Relaxed structures from a DFT study of a vacancy of O at the 180° domain wall on (100) in tetragonal PbTiO3

They can include metastable forms and reference structures, such as a clean host or a free molecule. Learned potentials proposed many of the starting structures, and made any amorphous part.

The defect with the wall at one place (O242Pb81Ti81, charge +2), relaxed in r2SCAN+rVV10:
404
Lattice="12.3987 0 0 0 11.7158 0 0.0004 0.0001 35.1343" pbc="T T T"
Pb 4.103 0.196 0.01
Pb 8.238 0.196 0.009
Pb 12.367 0.196 0.011
O 2.043 1.869 0.003
O 6.175 1.869 0.003
O 10.309 1.869 0.004
Pb 4.105 4.102 0.008
Pb 8.238 4.102 0.008
Pb 12.369 4.102 0.01
O 2.043 5.776 0.003
O 6.175 5.775 0.003
O 10.309 5.775 0.004
Pb 4.104 8.007 0.009
Pb 8.238 8.008 0.008
Pb 12.367 8.008 0.011
O 2.043 9.68 0.002
O 6.176 9.68 0.003
O 10.309 9.68 0.003
O 0.081 1.921 1.925
O 4.214 1.921 1.925
O 8.347 1.921 1.925
Ti 1.892 2.011 1.948
Ti 6.025 2.011 1.948
Ti 10.157 2.011 1.948
O 0.081 5.827 1.925
O 4.214 5.827 1.925
O 8.347 5.827 1.925
Ti 1.892 5.916 1.948
Ti 6.025 5.916 1.948
Ti 10.158 5.916 1.948
O 0.081 9.732 1.924
O 4.214 9.732 1.924
O 8.347 9.732 1.924
Ti 1.892 9.821 1.948
Ti 6.025 9.821 1.947
Ti 10.158 9.821 1.948
O 2.154 3.882 1.968
O 6.287 3.882 1.968
O 10.42 3.882 1.968
O 2.155 7.787 1.967
O 6.287 7.787 1.968
O 10.421 7.787 1.967
O 2.155 11.692 1.968
O 6.287 11.692 1.968
O 10.421 11.693 1.968
Pb 3.775 0.038 3.902
Pb 7.908 0.037 3.902
Pb 12.041 0.037 3.903
O 2.19 1.927 3.91
O 6.323 1.927 3.91
O 10.456 1.927 3.91
Pb 3.775 3.943 3.902
Pb 7.908 3.943 3.902
Pb 12.041 3.943 3.902
O 2.19 5.833 3.91
O 6.323 5.833 3.91
O 10.456 5.833 3.91
Pb 3.775 7.848 3.902
Pb 7.908 7.848 3.902
Pb 12.041 7.849 3.903
O 2.19 9.738 3.91
O 6.323 9.738 3.91
O 10.456 9.738 3.91
O 0.1 1.937 5.862
O 4.233 1.936 5.862
O 8.366 1.936 5.862
Ti 1.873 1.963 5.854
Ti 6.005 1.963 5.854
Ti 10.138 1.963 5.854
O 2.196 3.894 5.863
O 6.329 3.894 5.863
O 10.462 3.894 5.864
O 0.1 5.842 5.862
O 4.233 5.842 5.862
O 8.366 5.842 5.862
Ti 1.873 5.868 5.854
Ti 6.005 5.868 5.854
Ti 10.138 5.868 5.854
O 2.196 7.799 5.863
O 6.329 7.799 5.864
O 10.462 7.799 5.864
O 0.101 9.747 5.862
O 4.233 9.747 5.862
O 8.366 9.747 5.862
Ti 1.873 9.773 5.855
Ti 6.005 9.773 5.854
Ti 10.138 9.773 5.855
O 2.196 11.704 5.863
O 6.329 11.704 5.864
O 10.462 11.704 5.863
Pb 3.779 0.037 7.796
Pb 7.911 0.036 7.796
Pb 12.045 0.036 7.796
O 2.195 1.928 7.812
O 6.328 1.928 7.813
O 10.461 1.928 7.813
Pb 3.778 3.943 7.797
Pb 7.911 3.942 7.796
Pb 12.046 3.943 7.795
O 2.195 5.834 7.813
O 6.328 5.834 7.813
O 10.461 5.834 7.813
Pb 3.779 7.848 7.796
Pb 7.911 7.847 7.797
Pb 12.045 7.849 7.796
O 2.195 9.739 7.814
O 6.328 9.739 7.814
O 10.461 9.739 7.814
O 0.09 1.923 9.801
O 4.222 1.923 9.799
O 8.356 1.924 9.801
Ti 1.9 2.01 9.762
Ti 6.032 2.011 9.761
Ti 10.165 2.011 9.76
O 2.166 3.883 9.759
O 6.298 3.883 9.759
O 10.433 3.884 9.759
O 0.091 5.83 9.8
O 4.222 5.829 9.799
O 8.356 5.829 9.8
Ti 1.901 5.918 9.762
Ti 6.031 5.917 9.762
Ti 10.165 5.916 9.761
O 2.167 7.789 9.761
O 6.299 7.789 9.759
O 10.434 7.789 9.761
O 0.091 9.735 9.803
O 4.222 9.735 9.8
O 8.356 9.735 9.805
Ti 1.902 9.821 9.764
Ti 6.032 9.821 9.763
Ti 10.166 9.821 9.766
O 2.167 11.694 9.761
O 6.3 11.693 9.76
O 10.434 11.694 9.762
Pb 4.088 0.19 11.687
Pb 8.22 0.191 11.685
Pb 12.349 0.188 11.681
O 2.063 1.871 11.717
O 6.193 1.869 11.716
O 10.33 1.872 11.716
Pb 4.085 4.097 11.686
Pb 8.222 4.097 11.687
Pb 12.356 4.096 11.681
O 2.062 5.773 11.717
O 6.192 5.776 11.716
O 10.33 5.775 11.716
Pb 4.089 8.004 11.691
Pb 8.224 8.005 11.689
Pb 12.346 8.004 11.684
O 2.064 9.683 11.72
O 6.192 9.681 11.719
O 10.333 9.68 11.719
O 4.007 1.916 13.648
O 8.139 1.92 13.646
O 12.276 1.921 13.648
Ti 2.195 2 13.646
Ti 6.328 2.003 13.644
Ti 10.466 2.003 13.644
O 4.006 5.821 13.647
O 8.139 5.82 13.646
O 12.277 5.818 13.648
Ti 2.194 5.913 13.646
Ti 6.327 5.911 13.644
Ti 10.466 5.908 13.644
O 8.139 9.728 13.647
Ti 6.327 9.815 13.65
O 1.94 3.876 13.698
O 6.068 3.878 13.691
O 10.203 3.878 13.691
O 1.941 7.784 13.694
O 6.068 7.784 13.692
O 10.207 7.782 13.689
O 4.007 9.727 13.652
O 12.277 9.728 13.655
Ti 2.195 9.815 13.651
Ti 10.466 9.815 13.659
O 1.94 11.688 13.695
O 6.069 11.688 13.693
O 10.207 11.69 13.689
Pb 0.303 0.022 15.593
Pb 4.435 0.021 15.588
Pb 8.576 0.021 15.581
O 1.893 1.921 15.632
O 6.02 1.925 15.626
O 10.158 1.926 15.624
Pb 0.307 3.933 15.577
Pb 4.426 3.935 15.572
Pb 8.571 3.934 15.575
O 1.893 5.831 15.63
O 6.02 5.827 15.625
O 10.159 5.827 15.623
Pb 0.301 7.848 15.593
Pb 4.434 7.848 15.589
Pb 8.575 7.847 15.581
O 1.895 9.735 15.64
O 6.02 9.735 15.633
O 10.152 9.736 15.628
Ti 6.323 1.963 17.543
Ti 10.472 1.959 17.546
Ti 6.324 5.841 17.543
Ti 10.473 5.843 17.545
O 3.974 1.925 17.583
O 8.102 1.923 17.582
O 12.244 1.924 17.582
Ti 2.2 1.958 17.552
O 1.887 3.89 17.592
O 6.011 3.89 17.58
O 10.152 3.89 17.579
Ti 2.2 5.844 17.552
O 3.974 5.851 17.582
O 8.102 5.854 17.581
O 12.244 5.852 17.581
O 1.863 7.796 17.602
O 6.014 7.794 17.588
O 10.138 7.792 17.581
O 3.954 9.745 17.602
O 8.11 9.745 17.593
O 12.234 9.745 17.565
Ti 2.185 9.759 17.574
Ti 6.337 9.759 17.566
Ti 10.465 9.759 17.584
O 1.863 11.699 17.603
O 6.015 11.7 17.589
O 10.138 11.703 17.583
Pb 8.509 0.094 19.409
Pb 8.514 7.705 19.409
Pb 0.286 0.04 19.468
Pb 4.423 0.038 19.466
O 1.855 1.92 19.529
O 6.006 1.932 19.526
O 10.13 1.933 19.522
Pb 0.287 3.898 19.527
Pb 4.428 3.899 19.525
Pb 8.57 3.899 19.526
O 6.006 5.846 19.526
O 10.131 5.846 19.522
O 1.854 5.859 19.529
Pb 0.287 7.755 19.466
Pb 4.426 7.759 19.467
O 6.016 9.746 19.536
O 1.814 9.747 19.58
O 10.198 9.745 19.56
Ti 2.178 1.93 21.472
O 3.945 1.916 21.475
Ti 6.327 1.936 21.472
O 8.1 1.919 21.476
Ti 10.456 1.925 21.471
O 12.224 1.952 21.475
O 1.88 3.892 21.476
O 6.001 3.891 21.476
O 10.129 3.891 21.476
O 12.224 5.831 21.476
Ti 2.177 5.858 21.472
O 3.945 5.866 21.476
Ti 6.329 5.855 21.472
O 8.101 5.864 21.476
Ti 10.456 5.867 21.471
O 1.82 7.845 21.477
O 6.014 7.805 21.477
O 10.195 7.831 21.478
O 4.068 9.749 21.474
O 8.107 9.75 21.475
Ti 2.311 9.752 21.472
Ti 6.203 9.755 21.469
Ti 9.923 9.754 21.472
O 1.819 11.654 21.476
O 6.014 11.693 21.477
O 10.195 11.667 21.477
O 1.851 1.922 23.422
O 6.002 1.934 23.425
O 10.127 1.935 23.429
Pb 0.282 3.895 23.412
Pb 4.423 3.895 23.416
Pb 8.566 3.896 23.413
O 6.002 5.848 23.425
O 10.127 5.847 23.429
O 1.851 5.861 23.422
O 1.81 9.75 23.371
O 6.011 9.749 23.417
O 10.195 9.749 23.39
Pb 0.282 0.038 23.474
Pb 4.422 0.033 23.474
Pb 8.508 0.091 23.529
Pb 0.282 7.75 23.475
Pb 8.51 7.7 23.528
Pb 4.424 7.756 23.473
O 3.944 9.75 25.345
O 3.966 1.93 25.364
O 8.094 1.926 25.365
O 12.235 1.928 25.365
Ti 2.193 1.951 25.39
Ti 6.317 1.955 25.4
Ti 10.466 1.953 25.397
O 1.88 3.892 25.362
O 6.004 3.892 25.374
O 10.145 3.892 25.375
Ti 2.194 5.837 25.391
Ti 6.318 5.834 25.399
Ti 10.465 5.836 25.398
O 3.966 5.854 25.364
O 8.095 5.858 25.365
O 12.235 5.856 25.366
O 1.855 7.799 25.351
O 6.007 7.797 25.366
O 10.131 7.795 25.372
O 8.103 9.75 25.354
Ti 2.177 9.752 25.366
Ti 6.331 9.752 25.373
Ti 10.459 9.752 25.358
O 12.226 9.75 25.382
O 1.855 11.702 25.351
O 6.007 11.703 25.366
O 10.131 11.706 25.372
O 1.879 1.936 27.321
O 6.007 1.94 27.327
O 10.145 1.94 27.328
O 1.879 5.845 27.321
O 6.007 5.842 27.327
O 10.145 5.841 27.329
Pb 0.292 7.813 27.344
Pb 4.427 7.813 27.349
O 1.881 9.749 27.312
O 6.006 9.749 27.319
O 10.139 9.749 27.324
Pb 0.292 11.702 27.344
Pb 4.427 11.701 27.349
Pb 0.297 3.899 27.359
Pb 4.419 3.899 27.366
Pb 8.562 3.899 27.362
Pb 8.566 7.814 27.355
Pb 8.566 11.701 27.355
Ti 2.203 1.947 29.293
O 3.974 1.938 29.28
Ti 6.336 1.949 29.296
O 8.107 1.94 29.282
Ti 10.473 1.95 29.295
O 12.243 1.941 29.28
O 1.882 3.892 29.268
O 6.011 3.892 29.273
O 10.146 3.892 29.274
O 3.974 5.842 29.28
O 8.107 5.839 29.282
O 12.243 5.839 29.281
Ti 2.203 5.859 29.294
Ti 6.336 5.857 29.296
Ti 10.473 5.856 29.296
O 1.882 7.798 29.27
O 6.012 7.797 29.272
O 10.149 7.796 29.275
O 3.975 9.748 29.276
O 8.106 9.748 29.281
O 12.244 9.748 29.274
Ti 2.203 9.761 29.287
Ti 6.335 9.761 29.289
Ti 10.473 9.761 29.282
O 1.882 11.702 29.27
O 6.012 11.702 29.272
O 10.149 11.703 29.275
Pb 0.304 0.028 31.247
Pb 4.435 0.029 31.248
Pb 8.571 0.027 31.247
O 1.889 1.927 31.229
O 6.02 1.926 31.23
O 10.156 1.927 31.231
Pb 0.304 3.936 31.248
Pb 8.568 3.936 31.248
O 1.889 5.832 31.229
O 6.021 5.832 31.231
O 10.156 5.831 31.231
Pb 0.304 7.844 31.247
Pb 4.435 7.843 31.248
Pb 8.571 7.845 31.247
O 1.889 9.738 31.226
O 6.02 9.737 31.228
O 10.156 9.737 31.228
Pb 4.434 3.936 31.25
O 4 1.92 33.214
O 8.133 1.921 33.215
O 12.267 1.92 33.214
Ti 2.189 2.008 33.199
Ti 6.323 2.008 33.199
Ti 10.457 2.008 33.198
O 1.929 3.881 33.169
O 6.061 3.881 33.17
O 10.195 3.881 33.171
O 4 5.825 33.214
O 8.133 5.826 33.215
O 12.267 5.826 33.214
Ti 2.189 5.914 33.199
Ti 6.323 5.914 33.199
Ti 10.457 5.914 33.198
O 1.929 7.786 33.167
O 6.061 7.786 33.169
O 10.195 7.786 33.17
O 4.001 9.731 33.212
O 8.133 9.731 33.212
O 12.268 9.731 33.211
Ti 2.19 9.818 33.198
Ti 6.322 9.819 33.197
Ti 10.457 9.819 33.195
O 1.929 11.691 33.167
O 6.061 11.691 33.169
O 10.194 11.691 33.17

The defect with the wall at one place (O242Pb81Ti81, charge +2), relaxed in r2SCAN+rVV10:
404
Lattice="12.3987 0 0 0 11.7158 0 0.0004 0.0001 35.1343" pbc="T T T"
O 2.009 1.869 0.005
O 6.145 1.868 0.005
O 10.277 1.869 0.007
O 2.009 5.775 0.006
O 6.145 5.776 0.005
O 10.278 5.773 0.007
O 2.006 9.68 0.008
O 6.146 9.679 0.007
O 10.277 9.681 0.01
O 0.062 1.919 1.938
O 4.2 1.918 1.935
O 8.331 1.915 1.934
Ti 1.872 2.003 1.933
Ti 6.011 2.003 1.934
Ti 10.143 2.001 1.934
O 0.061 5.817 1.937
O 4.199 5.819 1.935
O 8.332 5.82 1.935
Ti 1.872 5.908 1.934
Ti 6.01 5.91 1.935
Ti 10.144 5.913 1.934
O 0.062 9.726 1.945
O 4.199 9.727 1.936
O 8.33 9.727 1.938
Ti 1.873 9.814 1.947
Ti 6.011 9.815 1.94
Ti 10.143 9.815 1.939
O 2.135 3.877 1.98
O 6.271 3.877 1.979
O 10.398 3.875 1.987
O 2.131 7.782 1.979
O 6.27 7.783 1.98
O 10.397 7.783 1.984
O 2.132 11.689 1.98
O 6.269 11.687 1.98
O 10.399 11.687 1.985
Pb 3.763 0.022 3.871
Pb 7.904 0.022 3.878
Pb 12.036 0.023 3.88
O 2.18 1.925 3.914
O 6.32 1.925 3.914
O 10.445 1.92 3.921
Pb 3.766 3.934 3.866
Pb 7.913 3.936 3.862
Pb 12.031 3.935 3.866
O 2.179 5.826 3.913
O 6.32 5.828 3.913
O 10.445 5.83 3.92
Pb 3.763 7.847 3.872
Pb 7.905 7.848 3.88
Pb 12.038 7.85 3.881
O 2.187 9.735 3.919
O 6.319 9.735 3.922
O 10.443 9.734 3.929
Ti 1.866 1.96 5.836
Ti 6.017 1.964 5.833
Ti 10.139 1.959 5.842
Ti 1.865 5.843 5.835
Ti 6.015 5.842 5.833
Ti 10.139 5.846 5.841
O 0.095 1.924 5.871
O 4.238 1.923 5.871
O 8.365 1.924 5.872
O 2.187 3.89 5.868
O 6.329 3.891 5.868
O 10.451 3.89 5.883
O 0.094 5.851 5.871
O 4.237 5.853 5.87
O 8.366 5.851 5.871
O 2.2 7.792 5.871
O 6.325 7.795 5.876
O 10.476 7.796 5.892
O 0.106 9.744 5.855
O 4.229 9.745 5.883
O 8.385 9.745 5.89
Ti 1.874 9.76 5.873
Ti 6.002 9.76 5.856
Ti 10.154 9.76 5.863
O 2.201 11.703 5.873
O 6.324 11.7 5.877
O 10.476 11.698 5.892
Pb 3.83 0.095 7.699
Pb 3.825 7.705 7.699
Pb 7.917 0.039 7.756
Pb 12.054 0.04 7.756
O 2.209 1.934 7.812
O 6.334 1.933 7.815
O 10.485 1.918 7.819
Pb 3.769 3.899 7.818
Pb 7.913 3.9 7.815
Pb 12.052 3.9 7.817
O 2.208 5.845 7.811
O 6.334 5.846 7.815
O 10.485 5.859 7.819
Pb 7.913 7.76 7.758
Pb 12.052 7.757 7.754
O 6.323 9.745 7.825
O 2.141 9.745 7.851
O 10.525 9.746 7.869
O 0.115 1.95 9.766
Ti 1.883 1.926 9.762
O 4.24 1.921 9.765
Ti 6.012 1.938 9.762
O 8.394 1.915 9.765
Ti 10.162 1.931 9.761
O 2.209 3.891 9.766
O 6.339 3.892 9.765
O 10.459 3.891 9.766
O 0.114 5.831 9.766
Ti 1.882 5.869 9.762
O 4.239 5.863 9.765
Ti 6.011 5.856 9.762
O 8.395 5.867 9.765
Ti 10.163 5.859 9.762
O 2.143 7.831 9.768
O 6.325 7.805 9.767
O 10.52 7.845 9.766
O 4.232 9.749 9.764
O 8.271 9.75 9.764
Ti 2.417 9.756 9.761
Ti 6.135 9.756 9.759
Ti 10.027 9.752 9.762
O 2.145 11.667 9.768
O 6.324 11.693 9.765
O 10.52 11.653 9.767
O 2.213 1.936 11.719
O 6.338 1.935 11.715
O 10.489 1.92 11.711
Pb 3.773 3.896 11.704
Pb 7.917 3.897 11.707
Pb 12.057 3.897 11.704
O 2.212 5.847 11.719
O 6.337 5.848 11.715
O 10.489 5.862 11.712
O 2.145 9.748 11.681
O 6.327 9.749 11.706
O 10.529 9.748 11.662
Pb 7.918 0.035 11.764
Pb 12.057 0.04 11.763
Pb 3.832 0.092 11.82
Pb 3.829 7.7 11.819
Pb 7.915 7.757 11.762
Pb 12.056 7.752 11.766
O 10.484 7.799 13.642
O 4.236 9.75 13.644
Ti 1.881 9.753 13.646
O 8.394 9.75 13.636
O 10.484 11.701 13.642
O 0.103 1.927 13.655
O 4.245 1.928 13.655
O 8.374 1.929 13.654
Ti 1.873 1.953 13.688
Ti 6.022 1.956 13.69
Ti 10.146 1.952 13.681
O 2.194 3.892 13.665
O 6.337 3.893 13.665
O 10.459 3.892 13.651
Ti 1.873 5.837 13.688
Ti 6.022 5.835 13.69
Ti 10.146 5.839 13.681
O 0.103 5.856 13.655
O 4.245 5.856 13.656
O 8.374 5.855 13.655
O 2.208 7.794 13.662
O 6.332 7.797 13.657
O 0.114 9.749 13.673
Ti 6.008 9.753 13.664
Ti 10.162 9.754 13.657
O 2.209 11.706 13.661
O 6.332 11.704 13.657
O 2.193 1.941 15.618
O 6.332 1.94 15.617
O 10.459 1.936 15.611
O 2.193 5.84 15.618
O 6.332 5.841 15.618
O 10.459 5.844 15.612
Pb 3.773 7.815 15.646
Pb 7.912 7.814 15.639
Pb 12.047 7.814 15.636
O 2.2 9.749 15.614
O 6.333 9.749 15.61
O 10.457 9.749 15.603
Pb 3.773 11.701 15.647
Pb 7.912 11.702 15.639
Pb 12.047 11.702 15.635
Pb 3.776 3.9 15.652
Pb 7.921 3.901 15.657
Pb 12.041 3.9 15.652
O 0.095 1.941 17.571
O 4.231 1.939 17.573
O 8.364 1.938 17.572
Ti 10.135 1.948 17.584
Ti 1.866 1.951 17.586
Ti 6.002 1.95 17.586
O 2.192 3.892 17.565
O 6.327 3.892 17.565
O 10.457 3.892 17.559
O 0.095 5.839 17.571
O 4.231 5.84 17.573
O 8.364 5.842 17.572
Ti 1.866 5.857 17.586
Ti 6.002 5.858 17.586
Ti 10.135 5.86 17.584
O 2.189 7.796 17.564
O 6.326 7.798 17.562
O 10.456 7.798 17.561
O 0.094 9.748 17.564
O 4.232 9.748 17.57
O 8.364 9.748 17.567
Ti 1.866 9.762 17.573
Ti 6.003 9.762 17.58
Ti 10.135 9.762 17.578
O 2.189 11.703 17.564
O 6.326 11.702 17.562
O 10.457 11.702 17.561
Pb 3.767 0.029 19.538
Pb 7.903 0.031 19.538
Pb 12.034 0.029 19.538
O 2.182 1.926 19.521
O 6.317 1.925 19.521
O 10.449 1.926 19.519
Pb 3.77 3.937 19.54
Pb 7.904 3.937 19.541
Pb 12.034 3.936 19.54
O 2.182 5.832 19.521
O 6.317 5.833 19.521
O 10.449 5.832 19.519
Pb 3.767 7.845 19.538
Pb 7.903 7.843 19.538
Pb 12.035 7.844 19.538
O 2.182 9.737 19.518
O 6.318 9.737 19.519
O 10.449 9.737 19.517
O 0.071 1.92 21.504
O 4.204 1.92 21.505
O 8.337 1.919 21.505
Ti 1.881 2.009 21.489
Ti 6.015 2.008 21.489
Ti 10.148 2.008 21.49
O 2.143 3.88 21.46
O 6.276 3.88 21.459
O 10.409 3.88 21.459
O 0.071 5.825 21.504
O 4.204 5.825 21.505
O 8.337 5.825 21.505
Ti 1.881 5.914 21.489
Ti 6.015 5.914 21.489
Ti 10.148 5.914 21.49
O 2.143 7.786 21.46
O 6.277 7.786 21.46
O 10.409 7.786 21.458
O 0.07 9.73 21.502
O 4.204 9.73 21.503
O 8.337 9.73 21.503
Ti 1.881 9.819 21.485
Ti 6.015 9.819 21.488
Ti 10.148 9.819 21.488
O 2.143 11.691 21.46
O 6.277 11.69 21.46
O 10.409 11.69 21.458
Pb 4.1 0.197 23.433
Pb 8.233 0.197 23.434
Pb 12.368 0.197 23.434
O 2.029 1.869 23.428
O 6.162 1.869 23.428
O 10.294 1.869 23.427
Pb 4.101 4.103 23.434
Pb 8.234 4.103 23.435
Pb 12.366 4.103 23.435
O 2.028 5.775 23.428
O 6.162 5.774 23.428
O 10.294 5.774 23.428
Pb 4.099 8.009 23.433
Pb 8.232 8.008 23.433
Pb 12.369 8.008 23.435
O 2.028 9.68 23.427
O 6.162 9.68 23.427
O 10.295 9.68 23.427
O 3.991 1.921 25.35
O 8.123 1.922 25.349
O 12.257 1.922 25.349
O 3.991 5.827 25.35
O 8.124 5.827 25.35
O 12.257 5.827 25.349
O 3.991 9.732 25.349
O 8.124 9.732 25.349
O 12.256 9.732 25.35
Ti 2.18 2.011 25.373
Ti 6.312 2.012 25.373
Ti 10.446 2.011 25.373
O 1.917 3.882 25.392
O 6.05 3.882 25.392
O 10.183 3.882 25.392
Ti 2.18 5.917 25.373
Ti 6.313 5.917 25.373
Ti 10.445 5.917 25.373
O 1.917 7.787 25.392
O 6.05 7.787 25.392
O 10.183 7.787 25.392
Ti 2.18 9.822 25.372
Ti 6.312 9.822 25.372
Ti 10.445 9.822 25.372
O 1.917 11.693 25.392
O 6.05 11.692 25.392
O 10.183 11.693 25.392
Pb 0.296 0.038 27.327
Pb 4.428 0.039 27.327
Pb 8.561 0.039 27.327
O 1.881 1.927 27.334
O 6.014 1.927 27.334
O 10.147 1.927 27.334
Pb 0.295 3.945 27.327
Pb 4.428 3.944 27.327
Pb 8.562 3.945 27.327
O 1.881 5.833 27.334
O 6.014 5.833 27.334
O 10.147 5.832 27.334
Pb 4.429 7.85 27.326
Pb 0.296 7.851 27.327
Pb 8.562 7.85 27.327
O 1.881 9.738 27.334
O 6.014 9.738 27.334
O 10.147 9.738 27.334
O 3.971 1.937 29.285
O 8.105 1.937 29.285
O 12.237 1.937 29.286
Ti 2.199 1.964 29.278
Ti 6.332 1.964 29.278
Ti 10.465 1.964 29.278
O 1.876 3.894 29.287
O 6.009 3.894 29.287
O 10.142 3.894 29.287
O 3.971 5.842 29.286
O 8.105 5.842 29.285
O 12.237 5.842 29.286
Ti 2.199 5.869 29.278
Ti 6.333 5.869 29.278
Ti 10.465 5.87 29.279
O 1.876 7.8 29.287
O 6.009 7.799 29.288
O 10.142 7.799 29.287
O 3.972 9.748 29.286
O 8.105 9.747 29.286
O 12.237 9.748 29.286
Ti 2.199 9.774 29.279
Ti 6.332 9.774 29.279
Ti 10.465 9.774 29.279
O 1.876 11.705 29.287
O 6.009 11.705 29.287
O 10.142 11.705 29.287
Pb 0.292 0.038 31.22
Pb 4.426 0.038 31.22
Pb 8.558 0.038 31.221
O 1.877 1.928 31.237
O 6.01 1.928 31.236
O 10.143 1.928 31.236
Pb 0.291 3.944 31.219
Pb 4.426 3.944 31.219
Pb 8.559 3.944 31.22
O 1.877 5.834 31.237
O 6.01 5.833 31.236
O 10.143 5.833 31.237
Pb 4.426 7.849 31.221
Pb 0.292 7.85 31.221
Pb 8.558 7.85 31.221
O 1.877 9.739 31.237
O 6.01 9.739 31.237
O 10.143 9.739 31.237
O 3.983 1.923 33.224
O 8.116 1.923 33.222
O 12.248 1.922 33.223
Ti 2.173 2.012 33.184
Ti 6.306 2.012 33.184
Ti 10.437 2.012 33.185
O 1.906 3.883 33.183
O 6.039 3.883 33.183
O 10.173 3.882 33.183
O 3.982 5.829 33.223
O 8.117 5.828 33.222
O 12.248 5.829 33.223
Ti 2.172 5.917 33.184
Ti 6.306 5.918 33.185
Ti 10.437 5.919 33.185
O 1.904 7.788 33.184
O 6.04 7.788 33.182
O 10.172 7.788 33.183
O 3.982 9.734 33.226
O 8.116 9.734 33.223
O 12.247 9.734 33.225
Ti 2.172 9.822 33.188
Ti 6.306 9.822 33.187
Ti 10.436 9.822 33.188
O 1.905 11.694 33.184
O 6.038 11.693 33.183
O 10.172 11.693 33.183
Pb 4.115 0.193 35.11
Pb 8.245 0.193 35.112
Pb 12.385 0.189 35.104
Pb 4.115 4.099 35.11
Pb 8.248 4.099 35.11
Pb 12.379 4.098 35.103
Pb 4.113 8.006 35.113
Pb 8.244 8.005 35.116
Pb 12.388 8.006 35.107
